Relaxed structures from a DFT study of an O vacancy near the interface of amorphous HfO2 on amorphous In3GaZn2O8

They can include metastable forms and reference structures, such as a clean host or a free molecule. Learned potentials proposed many of the starting structures, and made any amorphous part.

A reaction's end (Ga10HHf40In30O159Zn20, charge +1), relaxed in HSE06:
260
Lattice="11 0 0 0 11 0 0 0 26.6804" pbc="T T T"
O 4.333 5.79 0.323
In 1.717 9.248 0.278
O 5.069 0.015 0.523
O 3.479 8.292 0.715
Ga 0.823 4.076 0.753
O 10.498 5.387 0.901
In 9.641 1.816 0.962
Zn 5.076 1.871 1.117
O 0.403 7.782 1.115
O 7.042 5.292 1.403
Zn 6.896 7.375 1.409
O 8.85 7.355 1.549
O 7.433 9.687 1.468
In 9.61 9.392 1.796
O 0.593 2.585 1.901
O 0.698 10.21 1.905
In 1.893 0.943 1.971
O 1.933 5.065 1.964
In 4.851 9.518 1.968
In 3.658 6.526 2.108
Zn 7.221 0.399 2.364
O 3.563 2.148 2.44
Zn 5.937 4.125 2.421
In 8.896 5.272 2.352
Ga 0.734 6.462 2.403
O 9.238 0.408 2.483
O 6.454 2.277 2.514
O 5.383 7.622 2.747
O 9.176 3.212 2.771
O 3.11 10.405 2.928
Zn 3.029 3.819 3.274
O 2.117 7.363 3.261
O 4.611 5.036 3.429
O 10.486 5.982 3.649
O 5.757 10.695 3.565
In 1.523 9.25 3.705
Zn 4.205 0.842 3.859
O 10.245 9.099 3.885
Zn 7.77 2.457 3.977
In 0 3.355 4.005
O 7.89 5.63 4.237
O 0.658 1.28 4.3
In 9.931 0.12 4.527
In 5.756 6.58 4.659
In 9.219 7.392 4.675
O 1.846 3.994 4.753
O 7.994 0.678 4.937
O 7.262 8.099 4.867
In 6.614 9.932 5.343
O 3.453 1.315 5.512
O 9.796 3.679 5.64
O 7.061 3.1 5.686
O 3.816 6.907 5.67
O 1.829 9.291 5.75
Ga 8.084 4.661 5.855
In 2.59 5.261 6.218
In 1.513 1.116 6.257
O 6.312 5.519 6.35
O 4.721 9.708 6.335
O 10.636 0.024 6.528
Ga 3.336 8.464 6.521
O 9.883 7.917 6.553
Ga 4.239 0.405 6.921
Zn 5.5 3.598 6.874
In 7.609 1.428 6.95
Zn 0.298 9.161 6.979
O 7.426 10.366 7.213
O 5.552 1.573 7.402
O 3.825 4.259 7.49
O 8.808 5.305 7.454
O 1.012 5.501 7.486
In 10.565 3.964 7.664
O 2.718 0.283 7.92
O 0.836 2.24 7.922
Ga 9.141 7.037 7.944
O 9.064 2.305 8.07
Zn 6.362 6.057 8.168
O 2.813 8.101 8.255
In 10.29 0.574 8.567
O 7.531 7.554 8.744
O 6.326 4.086 8.806
O 0.463 9.76 8.865
Zn 1.468 6.711 8.977
In 7.023 9.662 9.097
O 10.406 7.017 9.289
Zn 5.41 1.322 9.416
Zn 2.126 1.922 9.358
In 4.298 4.465 9.532
In 2.599 9.779 9.528
O 5.003 10.386 9.587
O 7.276 1.251 9.731
In 8.011 3.355 9.741
O 9.026 10.04 9.742
O 10.023 4.234 9.789
O 5.262 6.419 9.826
O 3.977 2.459 9.896
O 2.658 5.646 10.256
Ga 10.494 8.797 10.256
O 10.415 1.198 10.518
O 2.313 0.438 10.749
O 1.331 8.031 10.707
Ga 9.792 5.902 10.774
In 6.995 7.051 10.982
In 3.77 7.181 11.116
In 8.513 0.584 11.249
O 1.638 2.954 11.193
O 7.999 5.268 11.164
O 6.634 9.067 11.174
O 9.156 7.659 11.322
Ga 5.149 10.127 11.539
In 10.599 3.031 11.57
O 3.562 9.136 11.572
Zn 0.744 0.388 11.841
O 8.505 2.707 11.762
In 3.548 1.914 11.929
O 4.03 4.051 12.138
In 2.029 4.772 12.11
O 10.798 9.686 12.076
O 5.41 0.876 12.238
O 10.876 5.239 12.161
O 5.386 6.734 12.549
In 1.324 8.331 12.777
Zn 8.028 4.212 12.889
O 8.069 10.715 13.038
In 9.113 8.802 13.069
O 10.809 1.52 13.158
O 2.561 6.583 13.203
Ga 4.975 5.08 13.283
O 2.602 1.018 13.578
O 5.199 9.859 13.696
O 6.393 4.079 13.822
O 10.696 7.514 13.858
O 1.21 3.929 13.961
Zn 5.859 8.046 13.967
O 7.721 7.762 14.094
Hf 6.355 0.417 14.214
Hf 10.982 5.604 14.349
Zn 3.368 10.378 14.323
O 9.197 4.623 14.389
Zn 9.759 0.726 14.674
Hf 1.162 2.032 14.684
O 2.222 8.777 14.667
O 4.326 5.293 15.026
O 5.21 1.927 15.121
Hf 3.131 6.987 15.335
O 8.058 0.463 15.402
O 0.476 10.953 15.382
Zn 8.291 6.738 15.552
O 10.393 2.426 15.689
O 4.888 7.971 15.673
Hf 5.814 3.887 15.789
O 1.486 5.907 15.819
O 2.442 2.365 16.236
O 10.011 5.977 16.234
O 5.865 10.775 16.213
O 3.117 10.715 16.292
O 7.492 2.806 16.442
Hf 9.237 3.91 16.376
O 6.989 5.43 16.373
Hf 1.372 9.732 16.631
Hf 4.333 1.206 16.862
O 7.63 7.93 17.066
Hf 5.801 8.931 17.195
Hf 7.77 0.907 17.334
O 2.473 7.817 17.262
O 4.641 3.384 17.36
O 10.798 8.297 17.384
O 0.132 4.108 17.564
Hf 0.654 6.432 17.625
O 9.477 10.67 17.622
Hf 2.018 3.316 17.905
O 8.658 4.654 18.196
Hf 7.091 6.022 18.335
Hf 9.031 8.803 18.331
O 5.929 1.266 18.354
O 9.197 2.004 18.449
O 5.309 7.391 18.439
O 1.277 10.712 18.45
O 4.494 9.891 18.529
O 7.224 10.024 18.529
O 3.328 1.884 18.695
O 2.17 5.173 18.717
Hf 10.518 0.517 19.161
O 0.839 2.179 19.164
O 5.997 4.805 19.313
Hf 10.085 3.708 19.384
Hf 3.629 8.153 19.404
Hf 5.249 3.001 19.465
O 10.698 5.868 19.493
O 8.367 7.176 19.492
O 1.512 7.737 19.768
O 10.021 9.517 19.974
Hf 5.882 10.699 20.033
Hf 2.478 0.714 20.128
O 6.838 2.466 20.539
Hf 1.531 5.801 20.633
O 4.503 1.045 20.738
H 9.902 2.011 20.711
O 8.742 4.449 20.715
O 3.62 6.555 20.654
O 2.676 9.764 20.756
O 5.035 9.038 20.912
O 0.557 0.258 21.003
O 0.432 3.991 21.064
Hf 9.306 6.314 21.137
O 4.307 3.695 21.165
Hf 0.69 9.085 21.204
O 7.328 10.634 21.371
O 2.292 1.95 21.757
O 0.098 6.992 21.863
Hf 7.473 3.539 22.022
Hf 0.335 2.187 22.123
O 8.071 7.6 22.096
Hf 4.378 5.51 22.248
O 6.399 5.252 22.378
O 2.241 5.635 22.532
Hf 3.887 9.158 22.618
Hf 4.176 2.163 22.678
Hf 8.217 9.515 22.655
O 1.954 8.569 22.821
O 10.237 9.404 22.788
O 4.208 0.053 23.131
O 8.841 5.332 23.055
O 8.972 2.595 23.181
O 6.213 2.368 23.259
O 4.771 7.387 23.273
O 4.046 4.058 23.648
O 0.613 0.689 23.732
O 0.481 3.26 23.83
Hf 7.271 6.597 23.808
Hf 1.356 6.873 23.833
O 8.642 10.908 24.217
O 7.281 8.653 24.25
Hf 9.749 4.211 24.529
Hf 7.576 1.673 24.638
O 3.234 1.84 24.583
Hf 10.527 10.245 24.693
O 3.75 9.217 24.849
O 6.155 0.204 24.93
O 10.931 5.913 24.891
O 5.763 5.817 24.999
O 2.812 6.312 25.041
O 0.599 8.507 25.242
Hf 4.144 0.127 25.28
Hf 1.194 1.885 25.293
O 8.032 3.515 25.378
O 8.427 6.25 25.465
Hf 3.849 4.342 25.62
Hf 4.494 7.403 25.598
Hf 7.302 9.904 26.087
O 10.863 0.553 26.2
O 10.584 3.11 26.192
O 9.3 9.154 26.204
O 2.157 3.521 26.283
Zn 6.775 4.668 26.282
O 5.266 3.21 26.438
Hf 10.027 7.113 26.364
O 2.39 0.307 26.514
O 6.057 8.308 26.548
O 7.983 0.98 26.586

A reaction's end (Ga10HHf40In30O159Zn20, charge +1), relaxed in HSE06:
260
Lattice="11 0 0 0 11 0 0 0 26.6804" pbc="T T T"
O 4.305 5.73 0.29
In 1.725 9.268 0.344
O 5.082 10.96 0.485
O 3.491 8.261 0.691
Ga 0.81 4.074 0.769
O 10.448 5.337 0.806
In 9.621 1.795 0.988
Zn 5.039 1.831 1.111
O 0.428 7.731 1.112
O 7.027 5.244 1.342
Zn 6.891 7.342 1.397
O 8.851 7.334 1.498
O 7.44 9.677 1.454
In 9.624 9.361 1.836
O 0.526 2.58 1.851
O 0.707 10.181 1.947
O 1.915 5.043 1.984
In 4.816 9.504 2.002
In 3.677 6.476 2.095
In 1.752 0.967 2.348
In 8.879 5.26 2.307
O 3.52 2.133 2.425
Zn 5.96 4.089 2.434
Ga 0.767 6.465 2.443
Zn 7.238 0.341 2.457
O 9.242 0.375 2.49
O 6.392 2.212 2.533
O 9.124 3.202 2.749
O 5.396 7.592 2.712
O 3.113 10.382 2.999
Zn 3.036 3.793 3.333
O 2.166 7.333 3.282
O 4.612 5.007 3.423
O 10.505 5.877 3.629
O 5.771 10.63 3.589
Zn 4.305 0.88 3.817
In 1.564 9.193 3.835
O 10.266 9.04 3.904
Zn 7.76 2.434 3.974
In 10.935 3.493 4.012
O 7.882 5.613 4.204
O 0.649 1.355 4.257
In 9.958 0.09 4.553
In 5.75 6.559 4.656
In 9.217 7.358 4.706
O 1.841 3.918 4.828
O 8.005 0.654 4.937
O 7.247 8.055 4.913
O 3.481 1.376 5.438
In 6.641 9.897 5.396
O 7.042 3.082 5.67
O 9.758 3.708 5.681
Ga 8.049 4.661 5.849
O 3.863 6.871 5.755
O 1.88 9.124 5.884
In 1.529 1.383 6.224
In 2.59 5.249 6.247
O 6.292 5.471 6.342
O 4.738 9.719 6.397
O 10.736 0.103 6.533
O 9.86 7.981 6.572
Ga 3.424 8.414 6.632
Ga 4.234 0.448 6.837
Zn 5.473 3.58 6.848
In 7.615 1.435 6.935
Zn 0.292 9.209 6.98
O 7.467 10.376 7.253
O 5.554 1.565 7.414
O 3.789 4.187 7.509
O 8.754 5.369 7.457
O 0.975 5.559 7.462
In 10.51 4.027 7.687
O 2.715 0.445 7.853
Ga 9.098 7.107 7.949
O 0.822 2.353 7.957
O 9.037 2.315 8.109
Zn 6.447 6.033 8.146
O 2.994 8.119 8.462
In 10.315 0.606 8.562
O 6.339 4.062 8.805
O 7.504 7.6 8.773
O 0.515 9.772 8.889
Zn 1.339 6.648 9.008
In 7.039 9.72 9.139
O 10.351 7.045 9.305
Zn 5.378 1.304 9.398
Zn 2.11 2.076 9.39
In 2.614 10.011 9.395
In 4.34 4.454 9.523
O 4.876 10.377 9.64
O 7.237 1.16 9.766
In 7.998 3.334 9.758
O 10 4.269 9.811
O 5.298 6.402 9.767
O 9.075 10.045 9.765
O 3.992 2.47 9.939
O 2.677 5.621 10.196
Ga 10.517 8.801 10.27
O 10.436 1.236 10.518
In 3.673 7.432 10.496
O 1.314 7.896 10.718
O 2.317 0.504 10.766
Ga 9.755 5.93 10.804
In 6.95 7.074 11.012
O 1.638 3.003 11.212
O 7.968 5.285 11.185
O 6.579 9.102 11.169
In 8.55 0.585 11.251
O 9.125 7.676 11.354
In 10.601 3.072 11.583
Ga 5.072 10.114 11.569
O 3.506 9.073 11.714
Zn 0.739 0.397 11.829
O 8.503 2.708 11.768
In 3.543 1.947 11.958
In 2.065 4.843 12.069
O 10.862 9.673 12.061
O 4.023 4.051 12.188
O 10.891 5.266 12.159
O 5.381 0.863 12.277
O 5.379 6.744 12.542
In 1.419 8.332 12.755
Zn 8.048 4.24 12.882
O 8.09 10.723 13.039
In 9.162 8.815 13.086
O 10.789 1.513 13.162
Ga 5.021 5.104 13.254
O 2.247 6.458 13.463
O 2.589 1.013 13.591
O 6.415 4.053 13.828
O 5.208 9.858 13.759
O 10.725 7.587 13.895
Zn 5.84 8.019 13.936
O 1.196 3.893 13.961
O 7.72 7.864 14.14
Hf 6.362 0.415 14.164
O 9.261 4.688 14.34
Hf 0.112 5.676 14.322
Zn 3.366 10.37 14.299
Zn 9.753 0.704 14.663
Hf 1.14 2.032 14.659
O 2.247 8.766 14.715
O 4.37 5.285 15.028
O 5.232 1.924 15.147
O 8.043 0.493 15.372
Hf 3.123 6.932 15.36
O 0.465 10.937 15.394
Zn 8.352 6.767 15.496
O 10.347 2.398 15.735
O 4.881 7.949 15.671
Hf 5.824 3.885 15.774
O 1.548 5.799 15.936
O 2.446 2.32 16.216
O 10.061 6.03 16.205
Hf 9.239 3.967 16.273
O 7.061 5.408 16.318
O 3.157 10.701 16.279
O 5.927 10.812 16.282
O 7.522 2.799 16.524
Hf 1.407 9.714 16.585
Hf 4.312 1.213 16.85
O 7.622 7.91 17.058
Hf 5.786 8.907 17.165
Hf 7.687 0.855 17.286
O 4.599 3.394 17.348
O 2.466 7.796 17.296
O 10.796 8.332 17.383
O 0.109 4.12 17.509
Hf 0.647 6.462 17.625
O 9.419 10.707 17.574
Hf 1.999 3.333 17.839
O 8.691 4.659 18.136
Hf 7.117 6.016 18.282
Hf 9.004 8.802 18.309
O 5.905 1.28 18.392
O 5.311 7.365 18.427
O 1.324 10.721 18.42
O 4.483 9.855 18.509
O 7.204 9.998 18.54
O 3.294 1.933 18.71
O 2.144 5.135 18.75
O 9.09 1.929 18.945
Hf 10.551 0.458 19.07
O 0.778 2.211 19.094
O 6.028 4.752 19.214
Hf 10.12 3.768 19.305
Hf 5.179 3.009 19.412
Hf 3.629 8.127 19.383
O 10.706 5.872 19.484
O 8.384 7.168 19.463
O 1.526 7.738 19.797
H 7.701 2.315 19.906
O 10.05 9.523 19.924
Hf 5.827 10.652 20.018
Hf 2.429 0.791 20.162
O 6.944 2.475 20.51
O 8.697 4.428 20.643
Hf 1.537 5.809 20.631
O 3.618 6.508 20.621
O 4.505 1.066 20.715
O 2.595 9.861 20.788
O 4.957 9.012 20.89
O 0.4 0.418 20.983
O 0.3 3.92 21.075
Hf 9.308 6.292 21.124
O 4.388 3.687 21.155
Hf 0.67 9.095 21.216
O 7.279 10.595 21.352
O 2.297 1.992 21.793
O 0.093 6.988 21.844
Hf 7.572 3.651 22.144
O 8.113 7.591 22.085
Hf 0.339 2.229 22.302
Hf 4.383 5.528 22.258
O 6.417 5.29 22.374
O 2.235 5.604 22.509
Hf 3.866 9.161 22.638
Hf 8.233 9.516 22.634
Hf 4.207 2.164 22.684
O 1.951 8.555 22.808
O 10.263 9.407 22.766
O 9.184 2.594 23.026
O 8.844 5.275 23.002
O 4.189 0.066 23.116
O 6.287 2.339 23.138
O 4.761 7.375 23.229
O 4.09 4.054 23.625
O 0.637 0.701 23.779
Hf 7.286 6.618 23.828
Hf 1.375 6.866 23.838
O 0.626 3.311 23.903
O 8.694 10.929 24.142
O 7.291 8.667 24.211
Hf 7.592 1.601 24.609
O 3.299 1.882 24.612
Hf 9.829 4.209 24.555
Hf 10.54 10.215 24.725
O 3.803 9.185 24.807
O 6.175 0.19 24.885
O 10.947 5.912 24.857
O 5.784 5.82 24.981
O 2.831 6.27 24.994
O 7.978 3.539 25.122
O 0.609 8.48 25.245
Hf 4.144 0.108 25.269
Hf 1.238 1.809 25.404
O 8.473 6.227 25.407
Hf 3.836 4.269 25.607
Hf 4.491 7.369 25.609
O 10.53 3.041 26.138
Hf 7.282 9.886 26.112
O 10.849 0.49 26.233
Zn 6.77 4.597 26.235
O 9.278 9.137 26.155
O 2.136 3.505 26.306
O 2.378 0.225 26.367
O 5.281 3.156 26.397
Hf 10.045 7.115 26.359
O 7.986 1.001 26.526
O 6.093 8.252 26.496
